Relaxed surfaces of Y2AuGe (Amm2)

Miller indices refer to the conventional cell with roughly a = 4.3 Å, b = 4.1 Å, c = 11.0 Å. A slab's termination, or an adsorbate's site, needn't be the most stable one. Unless it was free, the lattice is the bulk crystal's, which may come from another functional.

A (001) slab (3 Au, 3 Ge and 6 Y atoms), relaxed in r2SCAN with the first 4 atoms held:
12
Lattice="4.0899 0 0 0 4.2722 0 0 0 29.171" pbc="T T F"
Y 2.045 2.136 13.086
Au 0 0 13.657
Ge 0 2.136 15.497
Y 2.045 0 16.085
Y 0 2.136 7.706
Au 2.045 0 8.257
Ge 2.045 2.136 10.062
Y 0 0 10.643
Y 0 2.136 18.511
Au 2.045 0 19.104
Ge 2.045 2.136 20.982
Y 0 0 21.394

A (111) slab (5 Au, 5 Ge and 10 Y atoms), relaxed in r2SCAN with the first 6 atoms held:
20
Lattice="5.8079 0 0 -1.44 5.7363 0 0 0 27.6469" pbc="T T F"
Au 2.808 0.705 11.444
Ge 3.09 5.283 13.352
Y 4.361 2.553 13.506
Y 1.554 0.257 14.145
Au 1.368 3.259 14.295
Ge 3.09 2.101 16.203
Ge 0.017 0.262 7.714
Y -0.141 3.227 7.904
Y 2.888 0.918 8.439
Au 2.698 3.944 8.558
Ge 4.532 2.741 10.545
Y 5.8 0.012 10.671
Y 1.569 3.423 11.25
Y 2.921 5.096 16.371
Y 0.109 2.82 16.96
Au 1.365 0.081 17.147
Y 2.909 1.967 19.138
Ge 1.653 4.727 19.176
Y -1.286 5.309 19.74
Au -0.063 2.56 19.806

A (110) slab (7 Au, 7 Ge and 14 Y atoms), relaxed in r2SCAN:
28
Lattice="5.9143 0 0 0 10.872 0 0 0 24.1631" pbc="T T F"
Ge 2.834 10.253 7.725
Y 2.836 2.338 7.768
Y 5.822 10.785 7.782
Au 5.799 2.885 7.86
Ge 1.613 4.876 9.006
Y 1.561 7.877 9.143
Au 4.482 8.412 9.12
Y 4.564 5.449 9.158
Y 3.071 0.029 10.624
Au 3.118 3.059 10.577
Ge 0.135 10.324 10.64
Y 0.165 2.45 10.662
Ge 4.629 4.878 12.082
Y 1.672 5.487 12.082
Y 4.629 7.918 12.082
Au 1.672 8.47 12.082
Y 0.273 0.029 13.539
Y 3.179 2.45 13.501
Ge 3.209 10.324 13.523
Au 0.226 3.059 13.586
Y 4.695 5.449 15.006
Y 1.783 7.877 15.02
Au 4.776 8.412 15.043
Ge 1.731 4.876 15.157
Au 3.46 2.885 16.304
Y 0.508 2.338 16.395
Ge 0.51 10.253 16.438
Y 3.436 10.785 16.381
